Relaxed structures from a DFT study of Ni(CH3N(CH3)CH2C(CH3)O)(dmap) adsorbed on Si-terminated NiSi2(111)

They can include metastable forms and reference structures, such as a clean host or a free molecule. Learned potentials proposed many of the starting structures, and made any amorphous part.

A slab (C10H23N2Ni49O2Si96, net moment 0.2 μB), relaxed in rev-vdW-DF2 with the first 72 atoms held:
182
Lattice="13.3188 0 0 -6.6594 11.5344 0 0 0 30" pbc="T T F"
Si 2.22 0 6
Si 8.879 0 6
Si -1.11 1.922 6
Si 5.549 1.922 6
Si 2.22 3.845 6
Si 8.879 3.845 6
Si -1.11 5.767 6
Si 5.55 5.767 6
Si -4.44 7.69 6
Si 2.22 7.69 6
Si -1.11 9.612 6
Si 5.55 9.612 6
Ni 4.44 0 6.785
Ni 11.099 0 6.785
Ni 1.11 1.922 6.785
Ni 7.769 1.922 6.785
Ni -2.22 3.845 6.785
Ni 4.44 3.845 6.785
Ni 1.11 5.767 6.785
Ni 7.769 5.767 6.785
Ni -2.22 7.69 6.785
Ni 4.44 7.69 6.785
Ni -5.549 9.612 6.785
Ni 1.11 9.612 6.785
Si 0 0 7.57
Si 6.659 0 7.57
Si 3.33 1.922 7.57
Si 9.989 1.922 7.57
Si 0 3.845 7.57
Si 6.659 3.845 7.57
Si -3.33 5.767 7.57
Si 3.33 5.767 7.57
Si 0 7.69 7.57
Si 6.659 7.69 7.57
Si -3.33 9.612 7.57
Si 3.33 9.612 7.57
Si 4.44 0 9.139
Si 11.099 0 9.139
Si 1.11 1.922 9.139
Si 7.769 1.922 9.139
Si -2.22 3.845 9.139
Si 4.44 3.845 9.139
Si 1.11 5.767 9.139
Si 7.769 5.767 9.139
Si -2.22 7.69 9.139
Si 4.44 7.69 9.139
Si -5.549 9.612 9.139
Si 1.11 9.612 9.139
Ni 0 0 9.924
Ni 6.659 0 9.924
Ni 3.33 1.922 9.924
Ni 9.989 1.922 9.924
Ni 0 3.845 9.924
Ni 6.659 3.845 9.924
Ni -3.33 5.767 9.924
Ni 3.33 5.767 9.924
Ni 0 7.69 9.924
Ni 6.659 7.69 9.924
Ni -3.33 9.612 9.924
Ni 3.33 9.612 9.924
Si 2.22 0 10.709
Si 8.879 0 10.709
Si -1.11 1.922 10.709
Si 5.549 1.922 10.709
Si 2.22 3.845 10.709
Si 8.879 3.845 10.709
Si -1.11 5.767 10.709
Si 5.55 5.767 10.709
Si -4.44 7.69 10.709
Si 2.22 7.69 10.709
Si -1.11 9.612 10.709
Si 5.55 9.612 10.709
Si 0.016 0.018 12.279
Si 6.662 0.011 12.276
Si 3.332 1.932 12.285
Si 10.001 1.933 12.284
Si 0.013 3.863 12.276
Si 6.671 3.851 12.277
Si -3.314 5.781 12.29
Si 3.327 5.771 12.283
Si -0.011 7.706 12.273
Si 6.68 7.694 12.281
Si -3.32 9.625 12.285
Si 3.333 9.622 12.282
Ni 5.559 5.762 13.049
Ni 2.192 7.697 13.035
Ni 5.574 9.626 13.02
Ni 2.225 0.006 13.078
Ni 8.877 0.007 13.054
Ni -1.094 1.946 13.05
Ni 5.553 1.931 13.064
Ni 2.221 3.85 13.082
Ni 8.892 3.852 13.063
Ni -1.089 5.776 13.083
Ni -4.424 7.704 13.074
Ni -1.103 9.63 13.084
Si 4.434 7.7 13.742
Si 11.111 0.011 13.807
Si 7.776 1.925 13.84
Si 4.44 0.01 13.868
Si 1.111 1.923 13.88
Si 4.442 3.85 13.865
Si -2.212 3.851 13.856
Si 1.124 5.775 13.9
Si 7.776 5.775 13.851
Si -2.209 7.695 13.872
Si -5.55 9.612 13.868
Si 1.116 9.62 13.879
Si 5.545 1.943 15.444
Si -1.083 1.952 15.445
Si 5.562 5.784 15.447
Si 2.188 7.715 15.429
Si 5.553 9.615 15.425
Si 8.882 0.006 15.453
Si 2.214 3.836 15.478
Si 8.883 3.871 15.462
Si -1.077 5.777 15.47
Si -4.423 7.704 15.489
Si -1.098 9.635 15.473
Si -4.437 11.52 15.469
Ni 4.387 7.715 15.972
Ni 11.111 0.042 16.058
Ni 7.766 1.936 16.125
Ni 4.446 0.015 16.179
Ni 1.114 1.905 16.206
Ni -2.208 3.862 16.153
Ni 4.439 3.872 16.18
Ni 1.157 5.772 16.237
Ni 7.766 5.792 16.153
Ni -2.185 7.7 16.18
Ni 1.128 9.631 16.207
Ni 7.747 9.605 16.175
Si 6.681 0.029 16.913
Si 3.34 1.939 16.902
Si 9.993 1.919 16.919
Si 0.007 3.852 16.938
Si 6.677 3.854 16.904
Si 9.984 5.769 16.914
Si 3.427 5.859 16.936
Si 0.028 7.704 16.912
Si 6.522 7.686 16.948
Si -3.349 9.614 16.934
Si 3.42 9.658 16.911
Si 6.613 11.527 16.921
Ni 5.174 10.382 18.234
O 9.893 1.76 18.576
H 5.839 5.491 18.94
N 3.824 6.107 18.947
C 6.041 7.658 18.887
H 3.194 8.132 19.038
H -0.598 1.835 19.123
H 11.066 3.365 19.154
H 4.097 4.017 19.23
H 2.401 4.583 19.331
C 5.277 6.369 19.302
H 1.891 6.904 19.262
O 5.399 8.825 19.274
H 7.942 6.637 19.373
H 8.026 8.419 19.355
C 2.933 7.17 19.489
C 10.688 2.407 19.569
C 3.443 4.819 19.596
C 7.395 7.559 19.626
C 11.969 1.622 19.903
H 0.73 0.091 20.038
N 11.933 0.144 20.043
H 8.999 3.452 20.389
H 5.295 6.343 20.411
H 3.205 11.421 20.368
H 3.077 7.237 20.579
C 9.779 2.761 20.742
H 3.537 4.92 20.689
H 7.217 7.586 20.716
H 6.59 10.184 20.732
C 6.554 11.277 20.664
H -0.96 2.06 20.847
C 4.154 11.199 20.872
H 4.256 10.112 20.986
H 9.282 1.88 21.167
H 10.352 3.262 21.536
H -0.007 0.19 21.674
H 10.824 0.138 21.874

A slab (C10H23N2Ni49O2Si96), relaxed in rev-vdW-DF2 with the first 72 atoms held:
182
Lattice="13.3188 0 0 -6.6594 11.5344 0 0 0 30" pbc="T T F"
Si 2.22 0 6
Si 8.879 0 6
Si -1.11 1.922 6
Si 5.549 1.922 6
Si 2.22 3.845 6
Si 8.879 3.845 6
Si -1.11 5.767 6
Si 5.55 5.767 6
Si -4.44 7.69 6
Si 2.22 7.69 6
Si -1.11 9.612 6
Si 5.55 9.612 6
Ni 4.44 0 6.785
Ni 11.099 0 6.785
Ni 1.11 1.922 6.785
Ni 7.769 1.922 6.785
Ni -2.22 3.845 6.785
Ni 4.44 3.845 6.785
Ni 1.11 5.767 6.785
Ni 7.769 5.767 6.785
Ni -2.22 7.69 6.785
Ni 4.44 7.69 6.785
Ni -5.549 9.612 6.785
Ni 1.11 9.612 6.785
Si 0 0 7.57
Si 6.659 0 7.57
Si 3.33 1.922 7.57
Si 9.989 1.922 7.57
Si 0 3.845 7.57
Si 6.659 3.845 7.57
Si -3.33 5.767 7.57
Si 3.33 5.767 7.57
Si 0 7.69 7.57
Si 6.659 7.69 7.57
Si -3.33 9.612 7.57
Si 3.33 9.612 7.57
Si 4.44 0 9.139
Si 11.099 0 9.139
Si 1.11 1.922 9.139
Si 7.769 1.922 9.139
Si -2.22 3.845 9.139
Si 4.44 3.845 9.139
Si 1.11 5.767 9.139
Si 7.769 5.767 9.139
Si -2.22 7.69 9.139
Si 4.44 7.69 9.139
Si -5.549 9.612 9.139
Si 1.11 9.612 9.139
Ni 0 0 9.924
Ni 6.659 0 9.924
Ni 3.33 1.922 9.924
Ni 9.989 1.922 9.924
Ni 0 3.845 9.924
Ni 6.659 3.845 9.924
Ni -3.33 5.767 9.924
Ni 3.33 5.767 9.924
Ni 0 7.69 9.924
Ni 6.659 7.69 9.924
Ni -3.33 9.612 9.924
Ni 3.33 9.612 9.924
Si 2.22 0 10.709
Si 8.879 0 10.709
Si -1.11 1.922 10.709
Si 5.549 1.922 10.709
Si 2.22 3.845 10.709
Si 8.879 3.845 10.709
Si -1.11 5.767 10.709
Si 5.55 5.767 10.709
Si -4.44 7.69 10.709
Si 2.22 7.69 10.709
Si -1.11 9.612 10.709
Si 5.55 9.612 10.709
Si -0.002 0.021 12.282
Si 6.674 0.024 12.278
Si 3.328 1.938 12.285
Si 10.004 1.935 12.276
Si 0.008 3.852 12.274
Si 6.664 3.855 12.283
Si -3.32 5.773 12.287
Si 3.329 5.771 12.274
Si 0.018 7.697 12.284
Si 6.658 7.705 12.278
Si -3.329 9.625 12.28
Si 3.35 9.623 12.284
Ni 8.899 0.016 13.049
Ni 5.539 5.779 13.046
Ni -1.098 9.632 13.03
Ni 2.211 0.011 13.056
Ni -1.107 1.949 13.087
Ni 5.551 1.936 13.066
Ni 8.891 3.843 13.057
Ni 2.211 3.856 13.084
Ni -1.09 5.763 13.053
Ni -4.447 7.702 13.052
Ni 2.244 7.691 13.069
Ni 5.568 9.626 13.081
Si 4.436 0.005 13.822
Si 7.766 5.765 13.8
Si -2.213 7.69 13.789
Si 1.124 9.624 13.808
Si 11.108 0.012 13.866
Si 1.107 1.924 13.876
Si 7.776 1.921 13.857
Si -2.224 3.868 13.893
Si 4.434 3.854 13.854
Si 1.11 5.782 13.887
Si 4.458 7.698 13.889
Si -5.537 9.617 13.893
Si 2.205 0.012 15.444
Si 8.92 0.013 15.446
Si 5.527 5.758 15.433
Si -4.434 7.686 15.448
Si -1.099 9.617 15.407
Si 5.542 1.938 15.464
Si -1.12 1.974 15.481
Si 8.876 3.845 15.462
Si 2.196 3.87 15.475
Si -1.087 5.769 15.456
Si 2.273 7.71 15.461
Si 5.58 9.642 15.481
Ni -2.226 7.666 16.037
Ni 4.42 0.001 16.103
Ni 7.729 5.742 16.059
Ni 1.147 9.627 16.078
Ni 11.128 0.031 16.177
Ni 1.096 1.946 16.187
Ni 7.768 1.9 16.152
Ni -2.246 3.901 16.211
Ni 4.414 3.855 16.165
Ni 1.118 5.823 16.209
Ni 4.512 7.711 16.212
Ni -5.494 9.598 16.224
Si 3.336 1.907 16.897
Si 9.97 1.941 16.923
Si 6.657 3.837 16.893
Si 3.339 5.796 16.899
Si -0.05 7.785 16.931
Si 3.326 9.629 16.924
Si -6.632 11.531 16.908
Si -0.036 11.501 16.902
Si -0.019 3.89 16.954
Si 9.901 5.881 16.998
Si 6.76 7.641 16.961
Si -3.187 9.56 16.986
Ni -1.724 8.253 18.369
O -0.296 11.334 18.546
H 7.623 5.307 18.999
H 5.463 5.94 19.048
C 9.545 6.32 18.973
N 7.07 7.336 19.005
H 1.71 11.085 19.038
O -3.22 7.525 19.329
H 4.991 7.644 19.316
H 1.192 8.922 19.305
H -4.948 8.988 19.298
H -2.033 5.09 19.45
C 8.056 6.249 19.373
H 6.614 9.36 19.416
H 9.764 4.173 19.452
C 5.751 6.883 19.534
C 0.707 11.021 19.512
C 10.218 5.143 19.713
C 7.402 8.633 19.659
C 0.601 9.554 19.985
N -0.74 8.903 20.088
H 7.512 1.527 20.169
H 0.17 6.996 20.274
H -1.906 10.656 20.264
H 8.035 6.22 20.482
C 7.317 0.54 20.613
H 5.832 6.729 20.622
H 10.131 5.296 20.805
C -0.53 7.635 20.831
H 7.45 8.479 20.75
C -1.71 9.739 20.831
H -1.492 7.122 20.93
H -2.641 9.168 20.939
H 1.08 9.508 20.985
H 6.336 0.574 21.106
H 8.089 0.342 21.372
H -0.11 7.844 21.834
H -1.316 9.993 21.835

A slab (C10H23N2Ni49O2Si96), relaxed in rev-vdW-DF2 with the first 72 atoms held:
182
Lattice="13.3188 0 0 -6.6594 11.5344 0 0 0 30" pbc="T T F"
Si 2.22 0 6
Si 8.879 0 6
Si -1.11 1.922 6
Si 5.549 1.922 6
Si 2.22 3.845 6
Si 8.879 3.845 6
Si -1.11 5.767 6
Si 5.55 5.767 6
Si -4.44 7.69 6
Si 2.22 7.69 6
Si -1.11 9.612 6
Si 5.55 9.612 6
Ni 4.44 0 6.785
Ni 11.099 0 6.785
Ni 1.11 1.922 6.785
Ni 7.769 1.922 6.785
Ni -2.22 3.845 6.785
Ni 4.44 3.845 6.785
Ni 1.11 5.767 6.785
Ni 7.769 5.767 6.785
Ni -2.22 7.69 6.785
Ni 4.44 7.69 6.785
Ni -5.549 9.612 6.785
Ni 1.11 9.612 6.785
Si 0 0 7.57
Si 6.659 0 7.57
Si 3.33 1.922 7.57
Si 9.989 1.922 7.57
Si 0 3.845 7.57
Si 6.659 3.845 7.57
Si -3.33 5.767 7.57
Si 3.33 5.767 7.57
Si 0 7.69 7.57
Si 6.659 7.69 7.57
Si -3.33 9.612 7.57
Si 3.33 9.612 7.57
Si 4.44 0 9.139
Si 11.099 0 9.139
Si 1.11 1.922 9.139
Si 7.769 1.922 9.139
Si -2.22 3.845 9.139
Si 4.44 3.845 9.139
Si 1.11 5.767 9.139
Si 7.769 5.767 9.139
Si -2.22 7.69 9.139
Si 4.44 7.69 9.139
Si -5.549 9.612 9.139
Si 1.11 9.612 9.139
Ni 0 0 9.924
Ni 6.659 0 9.924
Ni 3.33 1.922 9.924
Ni 9.989 1.922 9.924
Ni 0 3.845 9.924
Ni 6.659 3.845 9.924
Ni -3.33 5.767 9.924
Ni 3.33 5.767 9.924
Ni 0 7.69 9.924
Ni 6.659 7.69 9.924
Ni -3.33 9.612 9.924
Ni 3.33 9.612 9.924
Si 2.22 0 10.709
Si 8.879 0 10.709
Si -1.11 1.922 10.709
Si 5.549 1.922 10.709
Si 2.22 3.845 10.709
Si 8.879 3.845 10.709
Si -1.11 5.767 10.709
Si 5.55 5.767 10.709
Si -4.44 7.69 10.709
Si 2.22 7.69 10.709
Si -1.11 9.612 10.709
Si 5.55 9.612 10.709
Si -0.003 0.023 12.285
Si 6.672 0.022 12.277
Si 3.329 1.936 12.283
Si 10.004 1.935 12.276
Si 0.007 3.853 12.275
Si 6.664 3.855 12.282
Si -3.318 5.772 12.288
Si 3.328 5.769 12.272
Si 0.013 7.696 12.285
Si 6.661 7.706 12.279
Si -3.331 9.625 12.28
Si 3.352 9.622 12.282
Ni 8.899 0.011 13.046
Ni 5.538 5.78 13.044
Ni -1.104 9.631 13.033
Ni 2.211 0.012 13.057
Ni 5.552 1.935 13.061
Ni -1.11 1.953 13.092
Ni 8.891 3.842 13.058
Ni 2.213 3.853 13.081
Ni -1.093 5.763 13.059
Ni -4.443 7.7 13.055
Ni 2.24 7.689 13.061
Ni 5.57 9.625 13.084
Si 4.434 0.007 13.822
Si 7.766 5.765 13.798
Si -2.214 7.69 13.805
Si 1.121 9.621 13.802
Si 11.107 0.014 13.864
Si 1.106 1.925 13.878
Si 7.776 1.917 13.854
Si -2.228 3.87 13.908
Si 4.434 3.851 13.851
Si 1.111 5.777 13.883
Si 4.452 7.698 13.877
Si -5.531 9.616 13.889
Si 2.209 0.009 15.449
Si 8.921 0.01 15.441
Si 5.517 5.753 15.427
Si 2.27 7.705 15.447
Si -1.106 9.619 15.409
Si 5.544 1.935 15.456
Si -1.124 1.984 15.487
Si 8.876 3.845 15.462
Si 2.199 3.866 15.472
Si -1.09 5.767 15.467
Si -4.429 7.687 15.455
Si 5.577 9.643 15.484
Ni 4.422 0.007 16.106
Ni 7.72 5.742 16.055
Ni -2.224 7.667 16.061
Ni 1.142 9.624 16.069
Ni 11.129 0.035 16.175
Ni 1.094 1.95 16.187
Ni 7.771 1.893 16.151
Ni -2.256 3.91 16.238
Ni 4.417 3.852 16.161
Ni 1.126 5.812 16.2
Ni 4.494 7.709 16.198
Ni -5.492 9.598 16.214
Si 0.03 0 16.9
Si 3.335 1.912 16.895
Si 9.967 1.942 16.928
Si 6.663 3.828 16.873
Si 3.343 5.794 16.91
Si 6.718 7.641 16.91
Si -0.028 7.768 16.898
Si 3.321 9.632 16.913
Si -0.037 11.498 16.908
Si -0.022 3.894 16.97
Si 9.872 5.879 17.019
Si -3.149 9.566 17.026
Ni -1.609 8.181 18.415
O -0.288 11.297 18.551
N 6.975 7.454 18.911
H -4.476 8.381 18.862
H 6.602 5.366 18.983
C 9.52 6.343 18.962
H 1.735 11.193 19.028
H 5.172 6.405 19.239
H 5.338 8.766 19.235
H 1.362 8.993 19.177
H 6.94 9.565 19.168
H 8.497 4.414 19.264
C 8.447 7.442 19.275
O -2.654 6.96 19.436
C 6.242 6.286 19.458
C 6.394 8.684 19.53
C 0.743 11.033 19.503
H 10.231 4.437 19.666
C 9.301 5.024 19.707
C 0.771 9.548 19.921
H 0.613 6.976 20.101
N -0.5 8.779 20.087
H 7.417 1.523 20.221
H 8.477 7.534 20.379
H -1.805 10.402 20.441
H 6.403 6.235 20.546
C 7.281 0.513 20.636
H 6.477 8.611 20.626
C -0.116 7.498 20.736
H 9.062 5.218 20.768
H -1.007 6.87 20.846
C -1.467 9.491 20.95
H 1.323 9.502 20.883
H 6.298 0.474 21.122
H -2.325 8.829 21.122
H 8.06 0.342 21.394
H 0.34 7.697 21.725
H -1.005 9.754 21.921
